Relaxed structures from a DFT study of interstitial H in amorphous In-Zn oxide (In:Zn = 1:1)

They can include metastable forms and reference structures, such as a clean host or a free molecule. Learned potentials proposed many of the starting structures, and made any amorphous part.

A periodic cell (HIn36O90Zn36, charge +1), relaxed in r2SCAN:
163
Lattice="12.7925 0 0 0 12.7925 0 0 0 12.7925" pbc="T T T"
Zn 9.098 9.695 0.097
O 2.929 3.985 0.326
O 8.479 5.922 0.442
In 12.55 0.935 0.589
O 1.803 1.388 0.632
Zn 4.798 3.362 0.649
O 11.335 6.41 0.667
In 6.606 6.823 0.665
O 11.902 3.096 0.841
In 0.136 8.085 0.781
O 7.365 8.882 0.822
O 8.621 2.652 0.879
In 5.745 12.603 0.921
O 3.761 12.032 1.023
O 10.571 0.672 1.208
O 1.387 6.499 1.179
O 7.727 0.007 1.34
O 1.411 10.18 1.281
Zn 12.5 4.984 1.386
In 3.391 9.868 1.931
O 9.518 10.153 1.917
Zn 9.713 6.168 1.969
Zn 7.387 1.869 2.221
In 10.333 2.679 2.214
Zn 2.306 3.512 2.171
In 2.486 0.228 2.343
O 5.846 3.105 2.378
O 0.443 12.642 2.42
In 9.538 12.163 2.495
O 5.972 6.76 2.626
O 12.252 8.692 2.59
In 7.613 9.477 2.847
O 0.769 4.49 2.894
O 5.415 9.904 2.909
O 10.155 4.631 3.025
Zn 2.106 6.311 2.999
O 8.954 7.608 3.011
Zn 10.471 8.833 3.039
In 0.258 10.566 3.02
O 5.751 0.22 3.222
O 2.88 2.003 3.302
O 3.478 4.817 3.343
O 3.047 8.114 3.309
O 8.863 1.319 3.416
In 5.58 4.963 3.501
O 2.941 11.41 3.717
O 11.26 11.672 3.806
In 4.842 1.948 3.999
O 11.566 2.166 3.983
Zn 12.443 0.472 4.104
In 5.03 8.128 4.121
O 8.351 11.234 4.055
Zn 4.863 11.365 4.196
Zn 0.036 3.636 4.441
Zn 7.228 12.7 4.558
O 7.083 8.628 4.835
Zn 10.089 4.835 4.902
O 0.855 9.765 4.897
Zn 9.85 1.735 4.994
Zn 8.835 7.72 4.962
O 10.314 9.052 5.029
O 5.648 3.563 5.092
O 1.617 6.301 5.139
O 4.934 6.31 5.218
In 3.127 4.818 5.43
In 10.059 11.126 5.441
O 0.918 0.123 5.623
O 4.095 0.828 5.617
In 2.216 8.213 5.607
O 1.583 3.362 5.701
O 3.904 9.497 5.694
Zn 2.315 1.55 5.769
O 9.136 3.344 5.824
In 2.283 11.228 5.807
O 5.992 11.431 5.785
O 11.754 4.448 5.946
Zn 12.083 9.099 5.929
O 7.294 1.037 6.136
O 9.274 6.261 6.094
O 10.345 0.415 6.321
Zn 0.261 5.813 6.51
H 8.489 5.823 6.538
In 7.114 3.139 6.564
In 7.038 9.811 6.558
O 11.632 10.82 6.933
Zn 12.239 0.122 7.029
O 12.273 7.505 6.973
O 8.645 11.005 7.04
In 5.404 0.176 7.147
In 5.428 6.29 7.238
In 10.591 3.26 7.416
O 3.854 4.683 7.377
O 7.22 5.087 7.422
O 1.762 9.821 7.411
O 3.266 7.39 7.47
Zn 0.943 3.173 7.62
In 8.615 0.284 7.662
O 6 8.438 7.72
O 3.718 11.697 7.702
O 2.386 1.812 7.82
In 10.552 6.943 7.944
In 3.845 9.424 7.92
O 5.766 2.251 8.013
O 12.173 2.061 8.076
O 9.432 8.629 8.225
O 0.995 5.057 8.306
Zn 10.18 10.453 8.317
Zn 0.264 10.431 8.401
O 8.886 2.36 8.461
O 10.19 4.976 8.466
In 3.908 2.948 8.6
O 0.568 12.386 8.65
O 6.796 12.623 8.844
In 2.91 5.962 8.987
In 2.601 0.059 9.075
In 8.287 4.774 9.29
O 5.138 6.211 9.352
O 9.675 12.285 9.384
O 11.63 10.213 9.683
In 6.214 7.954 9.845
Zn 12.787 5.523 9.899
O 4.326 9.249 9.94
In 12.62 0.968 10.023
O 4.248 1.16 10.015
O 11.432 6.836 10.031
Zn 9.521 1.526 10.095
In 6.28 1.637 10.072
Zn 8.963 8.552 10.06
O 3.494 4.166 10.235
O 8.132 6.69 10.201
O 6.859 3.694 10.459
O 7.387 9.586 10.496
O 1.687 1.652 10.595
In 7.709 11.657 10.569
Zn 11.873 8.6 10.668
Zn 5.255 4.959 10.864
O 2.392 6.733 10.881
Zn 10.915 11.486 11.007
O 2.577 11.765 11.009
O 11.1 1.791 11.092
O 7.942 1.022 11.153
O 9.665 4.368 11.224
Zn 4.179 10.758 11.197
Zn 2.008 3.372 11.38
O 0.373 4.48 11.44
Zn 3.593 8.047 11.494
In 9.98 6.416 11.717
O 10.056 8.527 11.689
Zn 11.403 3.586 11.79
O 5.569 7.544 11.821
O 0.505 9.025 11.811
O 12.551 12.277 11.787
O 5.925 11.467 11.875
In 3.216 0.782 11.998
O 9.284 11.454 12.011
Zn 1.131 10.836 12.151
In 7.878 4.024 12.382
Zn 2.136 5.668 12.442
Zn 6.038 9.523 12.407
O 5.064 1.579 12.688
O 5.905 4.834 12.725
Zn 8.994 0.675 12.768
O 3.998 9.438 12.765

A periodic cell (HIn36O90Zn36, charge +1), relaxed in HSE06:
163
Lattice="12.7925 0 0 0 12.7925 0 0 0 12.7925" pbc="T T T"
Zn 9.074 9.699 0.095
O 2.925 3.977 0.321
O 8.472 5.926 0.441
In 12.545 0.908 0.622
O 1.793 1.317 0.627
Zn 4.802 3.363 0.644
O 11.334 6.399 0.682
In 6.6 6.811 0.651
O 11.894 3.067 0.847
In 0.109 8.059 0.792
O 7.347 8.868 0.831
O 8.62 2.656 0.863
In 5.734 12.595 0.925
O 3.786 11.974 1.094
O 10.562 0.656 1.207
O 1.39 6.516 1.187
O 7.705 0.016 1.348
O 1.436 10.203 1.308
Zn 12.468 4.957 1.419
In 3.406 9.862 1.915
O 9.48 10.172 1.916
Zn 9.69 6.159 1.983
Zn 7.386 1.883 2.213
In 10.324 2.664 2.211
Zn 2.312 3.515 2.178
In 2.492 0.209 2.347
O 5.844 3.12 2.372
O 0.452 12.634 2.445
In 9.527 12.172 2.504
O 5.968 6.735 2.608
O 12.231 8.73 2.562
In 7.611 9.477 2.845
O 0.773 4.486 2.901
O 5.416 9.889 2.913
O 10.165 4.616 3.022
Zn 2.117 6.313 2.995
O 8.961 7.623 3.012
Zn 10.459 8.877 3.043
In 0.271 10.564 3.025
O 5.75 0.235 3.237
O 2.908 1.991 3.263
O 3.069 8.121 3.308
O 8.876 1.335 3.4
O 3.483 4.819 3.367
In 5.579 4.96 3.504
O 2.932 11.438 3.774
O 11.253 11.659 3.802
In 4.846 1.964 3.991
O 11.567 2.159 3.978
Zn 12.436 0.458 4.117
In 5.046 8.115 4.103
O 8.353 11.241 4.056
Zn 4.856 11.366 4.179
Zn 0.038 3.624 4.451
Zn 7.215 12.695 4.561
O 7.085 8.637 4.826
Zn 10.102 4.82 4.908
O 0.86 9.744 4.893
Zn 9.852 1.728 4.993
Zn 8.845 7.731 4.96
O 10.318 9.065 5.029
O 5.711 3.562 5.059
O 1.624 6.317 5.143
O 4.941 6.32 5.214
In 3.112 4.834 5.434
In 10.06 11.125 5.442
O 0.916 0.122 5.645
O 4.125 0.922 5.648
In 2.244 8.217 5.578
O 1.596 3.365 5.705
O 3.906 9.49 5.703
Zn 2.318 1.544 5.803
O 9.153 3.333 5.838
In 2.256 11.217 5.817
O 5.975 11.439 5.781
Zn 12.082 9.096 5.937
O 11.762 4.442 5.965
O 7.307 1.033 6.138
O 9.276 6.262 6.081
O 10.341 0.394 6.311
In 7.131 3.135 6.548
Zn 0.263 5.824 6.516
H 8.498 5.827 6.521
In 7.011 9.822 6.537
O 11.632 10.819 6.937
Zn 12.236 0.137 7.048
O 12.249 7.496 6.977
O 8.633 10.983 7.021
In 5.406 0.183 7.133
In 5.434 6.296 7.224
In 10.582 3.265 7.438
O 3.867 4.688 7.355
O 7.212 5.083 7.409
O 1.763 9.838 7.415
O 3.265 7.394 7.468
In 8.614 0.261 7.647
Zn 0.936 3.188 7.621
O 6.004 8.445 7.708
O 3.715 11.719 7.696
O 2.386 1.832 7.844
In 3.83 9.423 7.909
O 5.779 2.265 7.995
In 10.556 6.937 7.964
O 12.167 2.073 8.078
O 1.012 5.074 8.315
O 9.459 8.615 8.259
Zn 10.182 10.443 8.316
O 8.897 2.317 8.442
Zn 0.262 10.461 8.409
O 10.148 4.982 8.459
In 3.927 2.955 8.573
O 0.585 12.409 8.672
O 6.791 12.619 8.825
In 2.93 5.963 8.972
In 2.622 0.077 9.077
In 8.258 4.814 9.277
O 5.148 6.221 9.33
O 9.645 12.256 9.373
O 11.633 10.222 9.695
In 6.197 7.969 9.831
Zn 0.044 5.562 9.927
O 4.318 9.252 9.921
In 12.648 0.978 10.042
O 4.276 1.184 10.008
In 6.312 1.644 10.008
O 11.438 6.832 10.047
Zn 9.52 1.487 10.078
Zn 8.942 8.535 10.078
O 3.518 4.17 10.2
O 8.102 6.692 10.205
O 6.889 3.691 10.443
O 7.371 9.588 10.484
O 1.706 1.657 10.598
In 7.688 11.653 10.563
Zn 11.854 8.611 10.682
Zn 5.275 4.959 10.841
O 2.391 6.711 10.867
O 11.105 1.795 11.049
Zn 10.903 11.494 11.008
O 2.589 11.784 11.015
O 7.925 1.007 11.134
O 9.683 4.392 11.242
Zn 4.173 10.75 11.202
Zn 2.034 3.388 11.349
O 0.39 4.481 11.45
Zn 3.598 8.033 11.471
In 9.991 6.414 11.734
O 10.041 8.51 11.705
Zn 11.412 3.569 11.792
O 5.572 7.531 11.807
O 12.54 12.288 11.799
O 0.469 9.029 11.854
O 5.922 11.455 11.885
In 3.209 0.791 11.988
O 9.261 11.45 11.997
Zn 1.118 10.841 12.178
In 7.897 4.033 12.37
Zn 2.095 5.66 12.448
Zn 6.031 9.508 12.405
O 5.009 1.55 12.741
O 5.925 4.82 12.701
Zn 8.965 0.664 12.77
O 3.993 9.418 12.753

A periodic cell (In36O90Zn36), relaxed in r2SCAN:
162
Lattice="12.7925 0 0 0 12.7925 0 0 0 12.7925" pbc="T T T"
Zn 9.098 9.693 0.108
O 2.909 3.972 0.329
O 8.472 5.926 0.436
In 12.555 0.924 0.617
O 1.802 1.372 0.645
Zn 4.795 3.375 0.655
O 11.325 6.398 0.661
In 6.603 6.838 0.697
O 11.91 3.094 0.839
In 0.128 8.067 0.76
O 7.364 8.892 0.837
O 8.627 2.667 0.863
In 5.754 12.622 0.897
O 3.785 12.031 1.03
O 10.57 0.674 1.217
O 1.345 6.46 1.197
O 7.728 0.035 1.326
O 1.428 10.188 1.272
Zn 12.502 4.986 1.399
In 3.43 9.864 1.883
O 9.492 10.153 1.93
Zn 9.703 6.155 1.977
Zn 7.388 1.89 2.211
In 10.334 2.681 2.212
Zn 2.312 3.535 2.198
In 2.501 0.22 2.342
O 5.855 3.137 2.378
O 0.46 12.621 2.433
In 9.521 12.16 2.489
O 12.228 8.7 2.558
O 5.998 6.786 2.665
O 0.764 4.474 2.904
In 7.588 9.44 2.88
O 10.161 4.616 3.029
Zn 2.13 6.39 3.026
O 8.943 7.599 3.013
Zn 10.45 8.832 3.047
O 5.424 9.921 2.951
In 0.279 10.539 3.021
O 3.144 8.097 3.054
O 5.763 0.259 3.213
O 2.898 2.003 3.284
O 3.485 4.841 3.35
O 8.852 1.322 3.41
In 5.589 5.003 3.532
O 2.953 11.412 3.724
O 11.253 11.669 3.798
In 4.851 1.985 3.996
O 11.573 2.125 3.961
Zn 12.453 0.437 4.118
O 8.327 11.249 4.057
In 4.911 8.16 4.19
Zn 4.882 11.423 4.158
Zn 0.052 3.576 4.418
Zn 7.224 12.72 4.552
O 7.067 8.587 4.846
Zn 10.081 4.907 4.915
O 0.822 9.75 4.923
Zn 9.854 1.755 4.973
Zn 8.818 7.641 4.99
O 10.258 9.113 5.009
O 5.658 3.588 5.102
O 1.636 6.332 5.134
O 4.906 6.321 5.277
In 3.125 4.841 5.44
In 10.035 11.171 5.434
O 0.929 0.093 5.635
O 4.124 0.839 5.599
O 1.621 3.333 5.676
O 3.732 9.369 5.733
Zn 2.333 1.514 5.763
O 9.136 3.348 5.811
In 2.285 11.159 5.777
O 5.956 11.392 5.793
O 11.79 4.354 5.917
Zn 11.982 9.135 5.887
O 9.594 6.349 6.046
O 7.283 1.04 6.133
In 1.912 8.164 6.07
O 10.335 0.443 6.322
Zn 0.221 5.745 6.446
In 7.064 9.785 6.543
In 7.124 3.151 6.577
O 12.464 7.563 6.93
O 11.613 10.848 6.945
Zn 12.244 0.125 7.04
O 8.626 11.027 7.035
In 5.402 0.166 7.141
In 5.442 6.228 7.29
In 10.598 3.241 7.373
O 3.814 4.693 7.405
O 1.744 9.858 7.503
Zn 0.942 3.148 7.582
O 7.136 4.979 7.575
O 3.167 7.407 7.648
In 8.6 0.299 7.655
O 5.987 8.426 7.709
O 3.72 11.686 7.692
O 2.386 1.787 7.812
In 10.567 6.958 7.791
In 3.894 9.433 7.938
O 5.743 2.226 8.005
O 12.17 2.04 8.075
O 9.466 8.65 8.189
O 0.951 5.027 8.254
Zn 10.161 10.483 8.324
Zn 0.219 10.46 8.438
O 8.886 2.395 8.459
O 10.418 4.939 8.538
In 3.895 2.941 8.596
O 0.554 12.398 8.684
O 6.794 12.63 8.842
In 2.594 0.042 9.069
In 2.825 5.923 9.068
In 8.382 4.758 9.273
O 5.102 6.243 9.386
O 9.657 12.293 9.372
Zn 12.394 5.296 9.658
O 11.597 10.226 9.712
In 6.269 7.943 9.833
O 4.395 9.294 9.944
In 12.618 1.002 10.044
O 4.24 1.153 10.011
O 11.362 6.889 9.962
Zn 9.031 8.541 10.029
Zn 9.501 1.519 10.074
In 6.272 1.645 10.067
O 3.478 4.152 10.242
O 8.166 6.687 10.164
O 6.867 3.694 10.464
O 7.444 9.585 10.469
O 1.684 1.685 10.599
Zn 11.895 8.58 10.647
In 7.733 11.66 10.554
Zn 5.275 4.955 10.835
O 2.479 6.734 10.98
Zn 10.929 11.491 11.047
O 2.582 11.785 11.014
O 7.933 1.021 11.147
O 11.049 1.729 11.119
O 0.21 4.387 11.223
O 9.637 4.373 11.209
Zn 4.204 10.808 11.192
Zn 1.907 3.462 11.339
Zn 3.678 8.077 11.468
In 9.98 6.427 11.709
O 10.064 8.535 11.704
Zn 11.342 3.538 11.8
O 5.638 7.573 11.818
O 0.502 9.034 11.806
O 12.567 12.284 11.805
O 5.962 11.487 11.857
In 3.196 0.836 11.979
O 9.29 11.465 12.023
Zn 1.144 10.842 12.162
In 7.852 4.038 12.377
Zn 6.088 9.541 12.374
Zn 2.316 5.721 12.546
O 5.055 1.598 12.681
O 5.877 4.858 12.722
O 4.047 9.482 12.723
Zn 9.007 0.691 12.755

A periodic cell (In36O90Zn36), relaxed in HSE06:
162
Lattice="12.7925 0 0 0 12.7925 0 0 0 12.7925" pbc="T T T"
Zn 9.066 9.691 0.099
O 2.904 3.976 0.329
O 8.458 5.924 0.437
In 12.543 0.906 0.633
O 1.791 1.295 0.608
Zn 4.79 3.379 0.65
O 11.301 6.375 0.676
In 6.588 6.818 0.679
O 11.896 3.063 0.849
In 0.032 8.006 0.763
O 7.339 8.871 0.833
O 8.616 2.665 0.864
In 5.751 12.618 0.889
O 3.819 11.989 1.084
O 10.556 0.657 1.21
O 1.306 6.467 1.212
O 7.707 0.034 1.338
O 1.464 10.287 1.303
Zn 12.46 4.953 1.454
In 3.436 9.858 1.863
O 9.444 10.173 1.921
Zn 9.662 6.138 1.995
Zn 7.377 1.898 2.217
In 10.321 2.663 2.213
Zn 2.316 3.549 2.206
In 2.495 0.201 2.326
O 5.843 3.151 2.374
O 12.202 8.759 2.516
In 9.509 12.165 2.499
O 0.454 12.644 2.453
O 5.991 6.761 2.643
O 0.762 4.462 2.927
In 7.578 9.435 2.867
O 5.425 9.911 2.946
O 10.175 4.602 3.029
Zn 2.149 6.404 3.004
O 8.948 7.621 3.002
O 3.161 8.108 3.037
Zn 10.434 8.884 3.044
In 0.283 10.556 3.014
O 5.773 0.284 3.228
O 2.921 1.99 3.233
O 8.861 1.331 3.404
O 3.483 4.851 3.371
In 5.583 5 3.529
O 2.954 11.454 3.768
O 11.244 11.662 3.789
In 4.843 1.998 3.987
O 11.564 2.128 3.967
Zn 12.439 0.436 4.129
O 8.331 11.252 4.063
Zn 4.884 11.432 4.127
In 4.914 8.158 4.172
Zn 0.047 3.569 4.447
Zn 7.225 12.723 4.554
O 7.066 8.597 4.833
Zn 10.097 4.888 4.931
O 0.822 9.738 4.905
Zn 9.853 1.749 4.983
Zn 8.831 7.66 4.973
O 10.27 9.126 5.004
O 5.709 3.585 5.068
O 1.637 6.348 5.151
O 4.909 6.334 5.264
In 3.109 4.86 5.44
In 10.038 11.167 5.434
O 0.927 0.095 5.648
O 4.145 0.923 5.631
O 1.632 3.341 5.691
O 3.734 9.364 5.724
Zn 2.331 1.51 5.798
O 9.153 3.337 5.833
In 2.262 11.15 5.766
O 5.94 11.403 5.781
Zn 11.988 9.124 5.891
O 11.804 4.352 5.969
O 9.62 6.367 6.013
O 7.3 1.032 6.141
In 1.932 8.174 6.061
O 10.334 0.41 6.309
Zn 0.232 5.756 6.475
In 7.039 9.804 6.51
In 7.139 3.143 6.555
O 11.618 10.841 6.943
Zn 12.241 0.136 7.048
O 12.451 7.558 6.953
O 8.623 10.997 7.027
In 5.41 0.171 7.125
In 5.458 6.242 7.26
In 10.58 3.26 7.424
O 3.834 4.701 7.38
O 7.11 4.972 7.545
O 1.752 9.863 7.48
In 8.611 0.272 7.649
Zn 0.929 3.16 7.591
O 3.176 7.419 7.638
O 5.992 8.444 7.696
O 3.731 11.698 7.693
O 2.389 1.809 7.836
In 10.566 6.925 7.787
In 3.894 9.442 7.918
O 5.758 2.233 7.987
O 12.161 2.049 8.077
O 9.52 8.619 8.231
O 0.989 5.039 8.3
Zn 10.174 10.46 8.317
O 8.897 2.323 8.445
Zn 0.227 10.48 8.426
O 10.26 4.966 8.505
In 3.92 2.947 8.564
O 0.583 12.412 8.684
O 6.796 12.621 8.826
In 2.892 5.926 9.045
In 2.623 0.058 9.065
In 8.317 4.809 9.259
O 5.128 6.244 9.357
O 9.646 12.263 9.371
O 11.618 10.229 9.714
Zn 12.665 5.467 9.827
In 6.236 7.965 9.826
O 4.375 9.28 9.922
In 12.648 0.987 10.047
O 4.273 1.167 10.006
In 6.309 1.648 10.006
O 11.401 6.855 10.005
Zn 8.999 8.517 10.041
Zn 9.519 1.494 10.077
O 3.522 4.147 10.21
O 8.122 6.691 10.191
O 6.902 3.687 10.449
O 7.424 9.585 10.453
In 7.712 11.652 10.547
O 1.706 1.674 10.588
Zn 11.868 8.594 10.658
Zn 5.299 4.953 10.824
O 2.442 6.712 10.936
Zn 10.909 11.491 11.033
O 2.589 11.788 11.006
O 7.927 1.009 11.131
O 11.096 1.784 11.06
O 9.672 4.387 11.242
Zn 4.192 10.782 11.182
Zn 1.999 3.411 11.348
O 0.342 4.468 11.381
Zn 3.655 8.043 11.456
In 9.97 6.417 11.717
O 10.047 8.511 11.713
Zn 11.399 3.564 11.801
O 5.614 7.55 11.807
O 12.542 12.293 11.803
O 0.448 9.033 11.872
O 5.952 11.467 11.86
In 3.208 0.81 11.966
O 9.264 11.453 12.006
Zn 1.119 10.846 12.192
In 7.881 4.036 12.368
Zn 6.058 9.521 12.382
Zn 2.115 5.677 12.49
O 5.012 1.574 12.722
O 5.907 4.833 12.699
O 4.023 9.456 12.706
Zn 8.971 0.675 12.764

A periodic cell (HIn36O90Zn36, charge +1), relaxed in r2SCAN:
163
Lattice="12.7925 0 0 0 12.7925 0 0 0 12.7925" pbc="T T T"
Zn 9.1 9.695 0.111
O 2.905 3.979 0.323
O 8.471 5.924 0.451
In 12.544 0.93 0.608
O 1.796 1.379 0.635
Zn 4.779 3.368 0.642
O 11.318 6.404 0.686
In 6.598 6.833 0.677
In 0.118 8.083 0.774
O 7.364 8.883 0.824
O 8.617 2.654 0.895
O 11.903 3.104 0.858
In 5.75 12.614 0.896
O 3.77 12.043 1.015
O 10.565 0.679 1.227
O 1.342 6.473 1.179
O 7.723 0.013 1.339
O 1.417 10.19 1.271
Zn 12.507 4.995 1.402
In 3.409 9.86 1.887
O 9.502 10.149 1.933
Zn 9.7 6.15 1.994
Zn 7.375 1.87 2.23
In 10.327 2.69 2.228
Zn 2.295 3.524 2.183
In 2.489 0.227 2.341
O 5.835 3.121 2.367
O 0.448 12.631 2.43
In 9.527 12.156 2.502
O 5.974 6.781 2.638
O 12.233 8.703 2.579
O 0.766 4.493 2.914
In 7.596 9.45 2.862
O 5.418 9.924 2.91
Zn 2.127 6.367 2.993
O 8.944 7.6 3.024
In 0.27 10.552 3.021
O 10.118 4.62 3.073
O 3.089 8.115 3.142
Zn 10.455 8.828 3.058
O 5.754 0.253 3.216
O 2.878 2.005 3.302
O 3.476 4.826 3.342
O 8.837 1.303 3.435
In 5.58 4.989 3.502
O 2.952 11.426 3.726
O 11.255 11.668 3.812
In 4.841 1.981 3.994
O 11.561 2.144 3.98
Zn 12.446 0.455 4.112
In 4.952 8.156 4.134
O 8.334 11.229 4.067
Zn 4.88 11.399 4.154
Zn 0.007 3.629 4.433
Zn 7.229 12.711 4.545
O 7.053 8.604 4.829
O 0.835 9.755 4.917
Zn 9.854 1.739 4.986
Zn 10.007 4.915 4.954
Zn 8.811 7.65 4.983
O 10.269 9.063 5.036
O 5.696 3.586 5.082
O 1.615 6.327 5.15
O 4.897 6.321 5.222
In 3.095 4.82 5.419
In 10.044 11.14 5.443
O 0.927 0.108 5.63
O 4.128 0.901 5.641
O 1.57 3.353 5.694
O 3.811 9.419 5.71
Zn 2.316 1.54 5.759
O 9.118 3.328 5.838
In 2.282 11.194 5.785
O 5.953 11.41 5.783
O 11.73 4.427 5.926
In 2.06 8.194 5.879
Zn 12.023 9.106 5.91
O 7.287 1.01 6.147
O 9.244 6.259 6.153
O 10.34 0.433 6.336
In 7.122 3.105 6.549
Zn 0.222 5.777 6.488
In 7.057 9.805 6.524
H 8.022 5.59 6.872
O 11.622 10.828 6.94
Zn 12.243 0.118 7.034
O 12.312 7.514 6.959
O 8.634 11.019 7.044
In 5.41 0.17 7.147
In 5.335 6.356 7.236
In 10.606 3.235 7.393
O 3.837 4.69 7.369
O 7.273 5.131 7.418
O 1.754 9.806 7.454
Zn 0.942 3.155 7.614
O 3.245 7.394 7.572
In 8.614 0.289 7.673
O 5.993 8.453 7.709
O 3.704 11.696 7.678
O 2.388 1.808 7.814
In 10.488 6.931 7.821
In 3.881 9.457 7.936
O 5.799 2.294 8.026
O 12.177 2.039 8.079
O 9.427 8.642 8.216
O 0.973 5.039 8.287
Zn 10.17 10.456 8.321
Zn 0.241 10.433 8.414
O 8.89 2.397 8.487
O 10.318 4.942 8.507
In 3.914 2.946 8.58
O 0.567 12.379 8.662
O 6.79 12.639 8.848
In 2.867 5.926 9.036
In 2.596 0.059 9.066
O 5.161 6.2 9.333
In 8.42 4.707 9.366
O 9.666 12.292 9.387
O 11.613 10.214 9.695
Zn 12.598 5.434 9.788
In 6.264 7.933 9.828
O 4.376 9.269 9.938
In 12.621 0.961 10.038
O 4.249 1.161 9.986
O 11.37 6.854 10.002
Zn 9.524 1.509 10.103
In 6.276 1.645 10.095
Zn 9.009 8.539 10.058
O 3.503 4.156 10.23
O 8.166 6.666 10.172
O 6.883 3.704 10.465
O 7.418 9.576 10.497
O 1.688 1.659 10.592
Zn 11.886 8.577 10.645
In 7.724 11.655 10.563
Zn 5.277 4.968 10.851
O 2.448 6.737 10.92
Zn 10.924 11.467 11.036
O 2.582 11.771 11.001
O 11.096 1.777 11.107
O 7.943 1.022 11.16
Zn 4.194 10.78 11.189
O 9.664 4.364 11.254
Zn 1.975 3.401 11.355
O 0.326 4.467 11.353
Zn 3.648 8.057 11.479
In 9.985 6.428 11.738
O 10.065 8.536 11.707
Zn 11.407 3.571 11.804
O 5.607 7.535 11.799
O 0.496 9.025 11.807
O 12.555 12.276 11.799
O 5.945 11.482 11.855
In 3.203 0.798 11.987
O 9.288 11.459 12.021
Zn 1.135 10.835 12.151
In 7.86 4.03 12.415
Zn 6.08 9.53 12.368
Zn 2.165 5.684 12.463
O 5.065 1.592 12.652
O 5.888 4.84 12.725
O 4.042 9.458 12.733
Zn 8.998 0.677 12.775

A periodic cell (HIn36O90Zn36, charge +1), relaxed in HSE06:
163
Lattice="12.7925 0 0 0 12.7925 0 0 0 12.7925" pbc="T T T"
Zn 9.075 9.697 0.108
O 2.898 3.974 0.321
O 8.462 5.923 0.448
In 12.539 0.905 0.639
O 1.787 1.304 0.624
Zn 4.778 3.369 0.643
O 11.308 6.388 0.698
In 6.591 6.821 0.665
In 0.064 8.042 0.779
O 7.344 8.867 0.828
O 8.613 2.654 0.883
O 11.891 3.076 0.862
In 5.742 12.605 0.894
O 3.801 11.983 1.089
O 10.555 0.662 1.224
O 1.323 6.479 1.19
O 7.7 0.019 1.349
O 1.45 10.235 1.297
Zn 12.48 4.969 1.439
In 3.43 9.849 1.855
O 9.459 10.169 1.931
Zn 9.671 6.138 2.007
Zn 7.369 1.88 2.227
In 10.316 2.674 2.227
Zn 2.3 3.533 2.196
In 2.494 0.209 2.342
O 5.83 3.138 2.367
O 12.211 8.747 2.545
In 9.516 12.164 2.513
O 0.454 12.628 2.455
O 5.974 6.758 2.621
O 0.765 4.483 2.928
In 7.59 9.448 2.855
O 5.42 9.914 2.912
Zn 2.148 6.383 2.981
O 8.952 7.617 3.018
In 0.287 10.552 3.022
O 10.125 4.605 3.07
O 3.122 8.122 3.104
Zn 10.441 8.875 3.06
O 5.758 0.276 3.236
O 2.905 1.994 3.265
O 8.852 1.318 3.418
O 3.478 4.836 3.366
In 5.579 4.99 3.507
O 2.946 11.47 3.791
O 11.248 11.654 3.807
In 4.843 1.999 3.99
O 11.56 2.135 3.977
Zn 12.438 0.441 4.127
In 4.956 8.152 4.119
O 8.338 11.237 4.072
Zn 4.875 11.405 4.127
Zn 0.005 3.614 4.449
Zn 7.22 12.707 4.55
O 7.052 8.614 4.817
O 0.839 9.738 4.911
Zn 9.856 1.731 4.987
Zn 10.018 4.898 4.964
Zn 8.818 7.661 4.973
O 10.273 9.076 5.035
O 5.751 3.59 5.054
O 1.622 6.349 5.166
O 4.904 6.336 5.219
In 3.08 4.839 5.423
In 10.046 11.139 5.444
O 0.924 0.109 5.653
O 4.157 1.003 5.683
O 1.582 3.359 5.702
O 3.808 9.405 5.712
Zn 2.317 1.536 5.794
In 2.257 11.184 5.791
O 5.935 11.419 5.776
O 9.134 3.315 5.854
In 2.07 8.2 5.899
Zn 12.022 9.103 5.913
O 11.737 4.419 5.953
O 9.247 6.265 6.135
O 7.298 1.007 6.152
O 10.337 0.41 6.327
In 7.139 3.102 6.531
Zn 0.223 5.784 6.5
In 7.036 9.821 6.496
H 8.017 5.585 6.864
O 11.624 10.826 6.943
O 12.29 7.508 6.965
O 8.625 10.998 7.027
Zn 12.241 0.132 7.053
In 5.414 0.175 7.13
In 5.341 6.369 7.221
O 3.851 4.7 7.348
In 10.595 3.239 7.42
O 7.271 5.131 7.402
O 1.758 9.81 7.45
Zn 0.935 3.17 7.619
O 3.251 7.401 7.58
In 8.616 0.268 7.659
O 5.998 8.467 7.694
O 3.704 11.711 7.672
O 2.389 1.829 7.84
In 10.477 6.922 7.812
In 3.883 9.465 7.922
O 5.817 2.316 8.008
O 12.171 2.049 8.081
O 9.457 8.628 8.247
O 0.993 5.056 8.304
Zn 10.175 10.445 8.318
Zn 0.242 10.46 8.415
O 8.899 2.35 8.473
O 10.252 4.953 8.486
In 3.935 2.955 8.55
O 0.589 12.397 8.68
O 6.785 12.634 8.825
In 2.896 5.925 9.025
In 2.622 0.078 9.068
O 5.176 6.209 9.309
In 8.397 4.74 9.37
O 9.637 12.261 9.377
O 11.622 10.219 9.705
Zn 12.68 5.493 9.839
In 6.251 7.946 9.813
O 4.373 9.27 9.915
O 4.281 1.184 9.975
In 6.312 1.652 10.023
O 11.376 6.839 10.028
In 12.651 0.965 10.056
Zn 9.527 1.474 10.092
Zn 8.99 8.519 10.073
O 3.53 4.157 10.196
O 8.138 6.67 10.179
O 6.908 3.698 10.453
O 7.403 9.577 10.486
O 1.71 1.662 10.594
In 7.705 11.652 10.554
Zn 11.865 8.584 10.655
Zn 5.297 4.969 10.833
O 2.444 6.715 10.904
Zn 10.912 11.47 11.037
O 2.595 11.788 11.003
O 7.928 1.008 11.14
O 11.11 1.789 11.061
Zn 4.192 10.772 11.184
Zn 2.013 3.405 11.335
O 9.671 4.381 11.261
O 0.36 4.479 11.388
Zn 3.655 8.038 11.451
O 10.05 8.518 11.723
Zn 11.419 3.561 11.806
In 9.988 6.423 11.75
O 5.61 7.515 11.782
O 12.542 12.286 11.807
O 0.453 9.027 11.856
O 5.944 11.473 11.859
In 3.2 0.801 11.977
O 9.265 11.454 12.007
Zn 1.119 10.838 12.18
In 7.875 4.033 12.408
Zn 6.077 9.514 12.356
Zn 2.092 5.671 12.457
O 5.007 1.563 12.71
O 5.907 4.824 12.705
O 4.041 9.438 12.707
Zn 8.966 0.663 12.779
